Relaxed surfaces of ReAu5Bi3Sb9 (P-3)

Miller indices refer to the conventional cell with roughly a = 9.6 Å, c = 11.4 Å. A slab's termination, or an adsorbate's site, needn't be the most stable one. Unless it was free, the lattice is the bulk crystal's, which may come from another functional.

A (10-11) slab with CO2H added as an adsorbate (20 Au, 12 Bi, 1 C, 1 H, 2 O, 4 Re and 36 Sb atoms), relaxed in r2SCAN with the first 48 atoms held:
76
Lattice="9.6263 0 0 4.8131 14.1653 0 0 0 26.4066" pbc="T T F"
Bi 5.142 1.187 5.825
Bi 9.969 5.955 5.851
Bi 5.138 10.699 5.885
Sb 6.471 4.517 6.101
Sb 6.524 13.965 6.134
Sb 11.341 9.23 6.193
Au 2.831 2.108 7.139
Au 7.493 2.19 7.082
Au 7.623 6.858 7.064
Au 2.697 6.889 7.157
Au 7.498 11.617 7.164
Au 12.445 11.596 7.155
Bi 9.943 3.451 7.603
Sb 4.012 4.522 7.611
Bi 5.14 8.185 7.599
Bi 9.94 12.895 7.616
Sb 13.669 14.009 7.729
Sb 8.847 9.25 7.761
Sb 2.309 0.778 9.549
Sb 6.051 1.979 9.5
Sb 7.222 5.533 9.517
Sb 10.82 6.791 9.545
Sb 11.894 10.222 9.557
Sb 5.991 11.538 9.575
Au 4.813 4.353 10.328
Au 9.626 4.353 10.328
Au 4.803 9.091 10.319
Re 9.626 9.061 10.338
Re 4.813 13.81 10.318
Au 9.636 13.78 10.338
Sb 8.433 1.915 11.111
Sb 2.404 3.172 11.139
Sb 7.317 7.928 11.107
Sb 8.448 11.332 11.082
Sb 12.172 12.649 11.1
Sb 3.575 6.726 11.157
Sb 5.902 13.849 12.75
Bi 4.813 0.928 12.821
Bi 9.626 5.666 12.81
Sb 10.742 9.144 12.779
Bi 4.813 10.364 12.827
Sb 5.984 4.434 12.873
Au 2.4 2.064 13.703
Au 7.216 2.075 13.717
Au 2.407 6.806 13.698
Au 7.22 6.806 13.698
Au 7.223 11.537 13.68
Au 12.039 11.547 13.694
Sb 3.621 4.488 14.434
Sb 8.308 9.174 14.49
Bi 9.621 12.615 14.587
Sb 13.24 13.968 14.632
Bi 4.815 7.69 14.817
Bi 9.611 2.978 14.884
Sb 6.437 12.247 16.318
Sb 6.381 2.857 16.393
Sb 11.311 7.411 16.437
Sb 12.491 10.957 16.402
Sb 2.838 1.541 16.458
Re 5.121 5.212 16.451
Sb 7.639 6.074 16.499
Re 0.464 0.463 16.654
Au 5.292 0.426 16.832
Au 5.263 9.853 16.914
Au 10.143 9.84 16.953
Au 10.148 5.058 17.057
Sb 7.705 8.812 17.395
Sb 12.533 13.576 17.643
Sb 9.015 12.242 17.691
Sb 3.084 4.14 17.763
Sb 4.213 7.39 17.838
Sb 8.979 2.667 17.866
C 5.608 14.106 18.671
O 1.927 0.482 19.233
O 4.93 13.392 19.41
H 1.941 0.165 20.153

A (10-11) slab with CO2H added as an adsorbate (20 Au, 12 Bi, 1 C, 1 H, 2 O, 4 Re and 36 Sb atoms), relaxed in r2SCAN with the first 48 atoms held:
76
Lattice="9.6263 0 0 4.8131 14.1653 0 0 0 26.4066" pbc="T T F"
Bi 5.142 1.187 5.825
Bi 9.969 5.955 5.851
Bi 5.138 10.699 5.885
Sb 6.471 4.517 6.101
Sb 6.524 13.965 6.134
Sb 11.341 9.23 6.193
Au 2.831 2.108 7.139
Au 7.493 2.19 7.082
Au 7.623 6.858 7.064
Au 2.697 6.889 7.157
Au 7.498 11.617 7.164
Au 12.445 11.596 7.155
Bi 9.943 3.451 7.603
Sb 4.012 4.522 7.611
Bi 5.14 8.185 7.599
Bi 9.94 12.895 7.616
Sb 13.669 14.009 7.729
Sb 8.847 9.25 7.761
Sb 2.309 0.778 9.549
Sb 6.051 1.979 9.5
Sb 7.222 5.533 9.517
Sb 10.82 6.791 9.545
Sb 11.894 10.222 9.557
Sb 5.991 11.538 9.575
Au 4.813 4.353 10.328
Au 9.626 4.353 10.328
Au 4.803 9.091 10.319
Re 9.626 9.061 10.338
Re 4.813 13.81 10.318
Au 9.636 13.78 10.338
Sb 8.433 1.915 11.111
Sb 2.404 3.172 11.139
Sb 7.317 7.928 11.107
Sb 8.448 11.332 11.082
Sb 12.172 12.649 11.1
Sb 3.575 6.726 11.157
Sb 5.902 13.849 12.75
Bi 4.813 0.928 12.821
Bi 9.626 5.666 12.81
Sb 10.742 9.144 12.779
Bi 4.813 10.364 12.827
Sb 5.984 4.434 12.873
Au 2.4 2.064 13.703
Au 7.216 2.075 13.717
Au 2.407 6.806 13.698
Au 7.22 6.806 13.698
Au 7.223 11.537 13.68
Au 12.039 11.547 13.694
Sb 3.642 4.506 14.47
Sb 8.283 9.18 14.498
Sb 13.297 13.963 14.523
Bi 9.622 12.633 14.628
Bi 9.609 2.915 14.902
Bi 4.798 7.654 14.869
Sb 6.314 2.744 16.373
Sb 11.198 7.397 16.416
Sb 12.402 10.984 16.424
Sb 6.308 12.197 16.4
Sb 2.699 1.265 16.473
Sb 7.538 6.072 16.482
Re 0.201 0.382 16.64
Re 5.088 5.101 16.734
Au 5.257 0.325 16.996
Au 5.145 9.795 16.952
Au 10.063 9.824 16.95
Au 9.943 5.068 17.105
Sb 2.769 3.998 17.419
Sb 7.623 8.788 17.412
Sb 8.899 12.171 17.783
Sb 8.839 2.574 17.87
Sb 4.039 7.406 17.887
Sb 12.551 13.503 17.876
C 4.997 4.474 18.695
H 6.757 4.939 19.142
O 3.939 3.963 19.233
O 5.978 4.584 19.594

A (10-11) slab with CO2H added as an adsorbate (20 Au, 12 Bi, 1 C, 1 H, 2 O, 4 Re and 36 Sb atoms), relaxed in r2SCAN with the first 48 atoms held:
76
Lattice="9.6263 0 0 4.8131 14.1653 0 0 0 26.4066" pbc="T T F"
Bi 5.142 1.187 5.825
Bi 9.969 5.955 5.851
Bi 5.138 10.699 5.885
Sb 6.471 4.517 6.101
Sb 6.524 13.965 6.134
Sb 11.341 9.23 6.193
Au 2.831 2.108 7.139
Au 7.493 2.19 7.082
Au 7.623 6.858 7.064
Au 2.697 6.889 7.157
Au 7.498 11.617 7.164
Au 12.445 11.596 7.155
Bi 9.943 3.451 7.603
Sb 4.012 4.522 7.611
Bi 5.14 8.185 7.599
Bi 9.94 12.895 7.616
Sb 13.669 14.009 7.729
Sb 8.847 9.25 7.761
Sb 2.309 0.778 9.549
Sb 6.051 1.979 9.5
Sb 7.222 5.533 9.517
Sb 10.82 6.791 9.545
Sb 11.894 10.222 9.557
Sb 5.991 11.538 9.575
Au 4.813 4.353 10.328
Au 9.626 4.353 10.328
Au 4.803 9.091 10.319
Re 9.626 9.061 10.338
Re 4.813 13.81 10.318
Au 9.636 13.78 10.338
Sb 8.433 1.915 11.111
Sb 2.404 3.172 11.139
Sb 7.317 7.928 11.107
Sb 8.448 11.332 11.082
Sb 12.172 12.649 11.1
Sb 3.575 6.726 11.157
Sb 5.902 13.849 12.75
Bi 4.813 0.928 12.821
Bi 9.626 5.666 12.81
Sb 10.742 9.144 12.779
Bi 4.813 10.364 12.827
Sb 5.984 4.434 12.873
Au 2.4 2.064 13.703
Au 7.216 2.075 13.717
Au 2.407 6.806 13.698
Au 7.22 6.806 13.698
Au 7.223 11.537 13.68
Au 12.039 11.547 13.694
Sb 3.61 4.472 14.442
Sb 8.304 9.167 14.516
Sb 13.336 13.992 14.549
Bi 9.615 12.634 14.629
Bi 4.809 7.631 14.858
Bi 9.607 2.788 15.041
Sb 6.284 12.18 16.306
Sb 11.191 7.32 16.423
Sb 12.353 10.817 16.395
Sb 2.63 1.433 16.492
Sb 6.227 2.781 16.456
Re 4.97 5.14 16.546
Sb 7.497 6.002 16.481
Re 0.192 0.382 16.83
Au 5.142 9.771 16.937
Au 9.98 9.763 16.936
Au 5.069 0.365 17.027
Au 9.986 4.985 17.091
Sb 7.567 8.721 17.463
Sb 12.355 13.481 17.519
Sb 2.907 4.036 17.784
Sb 8.786 12.141 17.755
Sb 4.049 7.331 17.878
Sb 8.747 2.638 17.993
O 5.488 14.002 18.893
O 13.125 13.139 19.563
C 4.709 13.49 19.73
H 5.116 13.318 20.734

A (10-11) slab with CO2H added as an adsorbate (20 Au, 12 Bi, 1 C, 1 H, 2 O, 4 Re and 36 Sb atoms), relaxed in r2SCAN with the first 48 atoms held:
76
Lattice="9.6263 0 0 4.8131 14.1653 0 0 0 26.4066" pbc="T T F"
Bi 5.142 1.187 5.825
Bi 9.969 5.955 5.851
Bi 5.138 10.699 5.885
Sb 6.471 4.517 6.101
Sb 6.524 13.965 6.134
Sb 11.341 9.23 6.193
Au 2.831 2.108 7.139
Au 7.493 2.19 7.082
Au 7.623 6.858 7.064
Au 2.697 6.889 7.157
Au 7.498 11.617 7.164
Au 12.445 11.596 7.155
Bi 9.943 3.451 7.603
Sb 4.012 4.522 7.611
Bi 5.14 8.185 7.599
Bi 9.94 12.895 7.616
Sb 13.669 14.009 7.729
Sb 8.847 9.25 7.761
Sb 2.309 0.778 9.549
Sb 6.051 1.979 9.5
Sb 7.222 5.533 9.517
Sb 10.82 6.791 9.545
Sb 11.894 10.222 9.557
Sb 5.991 11.538 9.575
Au 4.813 4.353 10.328
Au 9.626 4.353 10.328
Au 4.803 9.091 10.319
Re 9.626 9.061 10.338
Re 4.813 13.81 10.318
Au 9.636 13.78 10.338
Sb 8.433 1.915 11.111
Sb 2.404 3.172 11.139
Sb 7.317 7.928 11.107
Sb 8.448 11.332 11.082
Sb 12.172 12.649 11.1
Sb 3.575 6.726 11.157
Sb 5.902 13.849 12.75
Bi 4.813 0.928 12.821
Bi 9.626 5.666 12.81
Sb 10.742 9.144 12.779
Bi 4.813 10.364 12.827
Sb 5.984 4.434 12.873
Au 2.4 2.064 13.703
Au 7.216 2.075 13.717
Au 2.407 6.806 13.698
Au 7.22 6.806 13.698
Au 7.223 11.537 13.68
Au 12.039 11.547 13.694
Sb 3.601 4.473 14.414
Sb 8.305 9.172 14.493
Bi 9.624 12.617 14.604
Sb 13.373 13.995 14.63
Bi 4.809 7.67 14.837
Bi 9.587 2.803 15.08
Sb 6.358 12.213 16.308
Sb 2.755 1.44 16.419
Sb 6.359 2.822 16.405
Re 5.06 5.172 16.447
Sb 11.274 7.368 16.437
Sb 12.436 11.021 16.439
Sb 7.601 6.015 16.485
Re 0.294 0.42 16.833
Au 5.268 0.394 16.907
Au 5.197 9.817 16.911
Au 10.115 9.803 16.937
Au 10.112 5.005 17.105
Sb 7.66 8.777 17.374
Sb 3.036 4.051 17.735
Sb 8.945 12.2 17.671
Sb 4.163 7.353 17.838
Sb 12.448 13.531 17.912
Sb 8.961 2.604 18.101
O 5.886 14.066 18.802
C 1.043 0.611 19.855
O 10.175 1.745 19.999
H 1.52 0.146 20.731

A (10-11) slab (20 Au, 12 Bi, 4 Re and 36 Sb atoms), relaxed in r2SCAN with the first 48 atoms held:
72
Lattice="9.6263 0 0 4.8131 14.1653 0 0 0 26.4066" pbc="T T F"
Bi 5.142 1.187 5.825
Bi 9.969 5.955 5.851
Bi 5.138 10.699 5.885
Sb 6.471 4.517 6.101
Sb 6.524 13.965 6.134
Sb 11.341 9.23 6.193
Au 2.831 2.108 7.139
Au 7.493 2.19 7.082
Au 7.623 6.858 7.064
Au 2.697 6.889 7.157
Au 7.498 11.617 7.164
Au 12.445 11.596 7.155
Bi 9.943 3.451 7.603
Sb 4.012 4.522 7.611
Bi 5.14 8.185 7.599
Bi 9.94 12.895 7.616
Sb 13.669 14.009 7.729
Sb 8.847 9.25 7.761
Sb 2.309 0.778 9.549
Sb 6.051 1.979 9.5
Sb 7.222 5.533 9.517
Sb 10.82 6.791 9.545
Sb 11.894 10.222 9.557
Sb 5.991 11.538 9.575
Au 4.813 4.353 10.328
Au 9.626 4.353 10.328
Au 4.803 9.091 10.319
Re 9.626 9.061 10.338
Re 4.813 13.81 10.318
Au 9.636 13.78 10.338
Sb 8.433 1.915 11.111
Sb 2.404 3.172 11.139
Sb 7.317 7.928 11.107
Sb 8.448 11.332 11.082
Sb 12.172 12.649 11.1
Sb 3.575 6.726 11.157
Sb 5.902 13.849 12.75
Bi 4.813 0.928 12.821
Bi 9.626 5.666 12.81
Sb 10.742 9.144 12.779
Bi 4.813 10.364 12.827
Sb 5.984 4.434 12.873
Au 2.4 2.064 13.703
Au 7.216 2.075 13.717
Au 2.407 6.806 13.698
Au 7.22 6.806 13.698
Au 7.223 11.537 13.68
Au 12.039 11.547 13.694
Sb 3.616 4.476 14.435
Sb 8.299 9.174 14.498
Sb 13.292 13.965 14.509
Bi 9.618 12.635 14.627
Bi 4.808 7.654 14.846
Bi 9.617 2.936 14.89
Sb 6.318 2.796 16.438
Sb 11.251 7.383 16.428
Sb 12.416 10.987 16.425
Sb 6.331 12.224 16.389
Sb 2.718 1.423 16.491
Re 5.043 5.158 16.495
Sb 7.568 6.026 16.479
Re 0.24 0.406 16.596
Au 5.173 9.806 16.913
Au 10.076 9.815 16.942
Au 5.261 0.367 16.979
Au 10.077 5.022 17.029
Sb 7.633 8.771 17.392
Sb 2.978 4.063 17.747
Sb 8.929 12.199 17.74
Sb 4.127 7.348 17.85
Sb 12.582 13.538 17.829
Sb 8.913 2.614 17.859

A (10-11) slab (20 Au, 12 Bi, 4 Re and 36 Sb atoms), relaxed in HSE06+D4 with the first 48 atoms held:
72
Lattice="9.6263 0 0 4.8131 14.1653 0 0 0 26.4066" pbc="T T F"
Bi 5.142 1.187 5.825
Bi 9.969 5.955 5.851
Bi 5.138 10.699 5.885
Sb 6.471 4.517 6.101
Sb 6.524 13.965 6.134
Sb 11.341 9.23 6.193
Au 2.831 2.108 7.139
Au 7.493 2.19 7.082
Au 7.623 6.858 7.064
Au 2.697 6.889 7.157
Au 7.498 11.617 7.164
Au 12.445 11.596 7.155
Bi 9.943 3.451 7.603
Sb 4.012 4.522 7.611
Bi 5.14 8.185 7.599
Bi 9.94 12.895 7.616
Sb 13.669 14.009 7.729
Sb 8.847 9.25 7.761
Sb 2.309 0.778 9.549
Sb 6.051 1.979 9.5
Sb 7.222 5.533 9.517
Sb 10.82 6.791 9.545
Sb 11.894 10.222 9.557
Sb 5.991 11.538 9.575
Au 4.813 4.353 10.328
Au 9.626 4.353 10.328
Au 4.803 9.091 10.319
Re 9.626 9.061 10.338
Re 4.813 13.81 10.318
Au 9.636 13.78 10.338
Sb 8.433 1.915 11.111
Sb 2.404 3.172 11.139
Sb 7.317 7.928 11.107
Sb 8.448 11.332 11.082
Sb 12.172 12.649 11.1
Sb 3.575 6.726 11.157
Sb 5.902 13.849 12.75
Bi 4.813 0.928 12.821
Bi 9.626 5.666 12.81
Sb 10.742 9.144 12.779
Bi 4.813 10.364 12.827
Sb 5.984 4.434 12.873
Au 2.4 2.064 13.703
Au 7.216 2.075 13.717
Au 2.407 6.806 13.698
Au 7.22 6.806 13.698
Au 7.223 11.537 13.68
Au 12.039 11.547 13.694
Sb 3.574 4.473 14.314
Sb 8.303 9.179 14.386
Bi 9.634 12.618 14.532
Sb 13.28 13.97 14.452
Bi 9.624 3.058 14.665
Bi 4.809 7.706 14.691
Re 5.184 5.205 16.214
Sb 6.403 2.841 16.297
Sb 6.405 12.25 16.294
Re 0.331 0.409 16.444
Sb 2.82 1.452 16.404
Sb 7.686 6.055 16.396
Sb 11.386 7.414 16.353
Sb 12.526 11.002 16.364
Au 5.358 0.419 16.824
Au 10.201 5.06 16.847
Au 5.28 9.824 16.772
Au 10.203 9.822 16.873
Sb 7.742 8.811 17.211
Sb 3.129 4.134 17.537
Sb 9.047 12.226 17.546
Sb 9.051 2.641 17.61
Sb 4.318 7.317 17.679
Sb 12.685 13.593 17.697

A (10-11) slab with CO2H added as an adsorbate (20 Au, 12 Bi, 1 C, 1 H, 2 O, 4 Re and 36 Sb atoms), relaxed in HSE06+D4 with the first 48 atoms held:
76
Lattice="9.6263 0 0 4.8131 14.1653 0 0 0 26.4066" pbc="T T F"
Bi 5.142 1.187 5.825
Bi 9.969 5.955 5.851
Bi 5.138 10.699 5.885
Sb 6.471 4.517 6.101
Sb 6.524 13.965 6.134
Sb 11.341 9.23 6.193
Au 2.831 2.108 7.139
Au 7.493 2.19 7.082
Au 7.623 6.858 7.064
Au 2.697 6.889 7.157
Au 7.498 11.617 7.164
Au 12.445 11.596 7.155
Bi 9.943 3.451 7.603
Sb 4.012 4.522 7.611
Bi 5.14 8.185 7.599
Bi 9.94 12.895 7.616
Sb 13.669 14.009 7.729
Sb 8.847 9.25 7.761
Sb 2.309 0.778 9.549
Sb 6.051 1.979 9.5
Sb 7.222 5.533 9.517
Sb 10.82 6.791 9.545
Sb 11.894 10.222 9.557
Sb 5.991 11.538 9.575
Au 4.813 4.353 10.328
Au 9.626 4.353 10.328
Au 4.803 9.091 10.319
Re 9.626 9.061 10.338
Re 4.813 13.81 10.318
Au 9.636 13.78 10.338
Sb 8.433 1.915 11.111
Sb 2.404 3.172 11.139
Sb 7.317 7.928 11.107
Sb 8.448 11.332 11.082
Sb 12.172 12.649 11.1
Sb 3.575 6.726 11.157
Sb 5.902 13.849 12.75
Bi 4.813 0.928 12.821
Bi 9.626 5.666 12.81
Sb 10.742 9.144 12.779
Bi 4.813 10.364 12.827
Sb 5.984 4.434 12.873
Au 2.4 2.064 13.703
Au 7.216 2.075 13.717
Au 2.407 6.806 13.698
Au 7.22 6.806 13.698
Au 7.223 11.537 13.68
Au 12.039 11.547 13.694
Sb 3.602 4.487 14.346
Sb 8.309 9.176 14.385
Bi 9.629 12.596 14.498
Sb 13.2 13.976 14.55
Bi 9.617 3.057 14.7
Bi 4.817 7.72 14.672
Re 5.229 5.258 16.236
Sb 6.497 12.277 16.229
Sb 6.435 2.918 16.274
Sb 12.576 10.945 16.335
Sb 2.921 1.597 16.384
Sb 7.732 6.105 16.411
Sb 11.415 7.455 16.361
Re 0.556 0.487 16.474
Au 5.354 0.487 16.702
Au 5.349 9.876 16.783
Au 10.244 5.101 16.882
Au 10.228 9.867 16.888
Sb 7.789 8.85 17.228
Sb 12.623 13.634 17.409
Sb 9.088 12.282 17.539
Sb 9.091 2.7 17.631
Sb 3.187 4.227 17.599
Sb 4.367 7.388 17.683
C 0.785 0.004 18.49
O 1.925 0.457 19.079
O 4.843 13.53 19.224
H 1.883 0.161 20.001

A (10-11) slab with CO2H added as an adsorbate (20 Au, 12 Bi, 1 C, 1 H, 2 O, 4 Re and 36 Sb atoms), relaxed in HSE06+D4 with the first 48 atoms held:
76
Lattice="9.6263 0 0 4.8131 14.1653 0 0 0 26.4066" pbc="T T F"
Bi 5.142 1.187 5.825
Bi 9.969 5.955 5.851
Bi 5.138 10.699 5.885
Sb 6.471 4.517 6.101
Sb 6.524 13.965 6.134
Sb 11.341 9.23 6.193
Au 2.831 2.108 7.139
Au 7.493 2.19 7.082
Au 7.623 6.858 7.064
Au 2.697 6.889 7.157
Au 7.498 11.617 7.164
Au 12.445 11.596 7.155
Bi 9.943 3.451 7.603
Sb 4.012 4.522 7.611
Bi 5.14 8.185 7.599
Bi 9.94 12.895 7.616
Sb 13.669 14.009 7.729
Sb 8.847 9.25 7.761
Sb 2.309 0.778 9.549
Sb 6.051 1.979 9.5
Sb 7.222 5.533 9.517
Sb 10.82 6.791 9.545
Sb 11.894 10.222 9.557
Sb 5.991 11.538 9.575
Au 4.813 4.353 10.328
Au 9.626 4.353 10.328
Au 4.803 9.091 10.319
Re 9.626 9.061 10.338
Re 4.813 13.81 10.318
Au 9.636 13.78 10.338
Sb 8.433 1.915 11.111
Sb 2.404 3.172 11.139
Sb 7.317 7.928 11.107
Sb 8.448 11.332 11.082
Sb 12.172 12.649 11.1
Sb 3.575 6.726 11.157
Sb 5.902 13.849 12.75
Bi 4.813 0.928 12.821
Bi 9.626 5.666 12.81
Sb 10.742 9.144 12.779
Bi 4.813 10.364 12.827
Sb 5.984 4.434 12.873
Au 2.4 2.064 13.703
Au 7.216 2.075 13.717
Au 2.407 6.806 13.698
Au 7.22 6.806 13.698
Au 7.223 11.537 13.68
Au 12.039 11.547 13.694
Sb 3.571 4.468 14.32
Sb 8.293 9.172 14.421
Bi 9.623 12.609 14.534
Sb 13.338 13.998 14.478
Bi 4.809 7.679 14.706
Bi 9.624 2.8 14.936
Sb 6.302 12.241 16.206
Sb 6.282 2.831 16.304
Re 5.067 5.184 16.3
Sb 11.283 7.351 16.341
Sb 12.411 10.844 16.337
Sb 2.679 1.481 16.42
Sb 7.582 6.033 16.411
Re 0.228 0.424 16.735
Au 5.203 9.817 16.791
Au 5.118 0.435 16.89
Au 10.067 5.015 16.936
Au 10.065 9.775 16.87
Sb 7.629 8.777 17.271
Sb 12.391 13.533 17.383
Sb 8.852 12.189 17.547
Sb 3.009 4.121 17.602
Sb 4.195 7.331 17.701
Sb 8.799 2.677 17.839
O 5.495 14.027 18.774
O 13.122 13.206 19.42
C 4.704 13.531 19.599
H 5.099 13.348 20.606
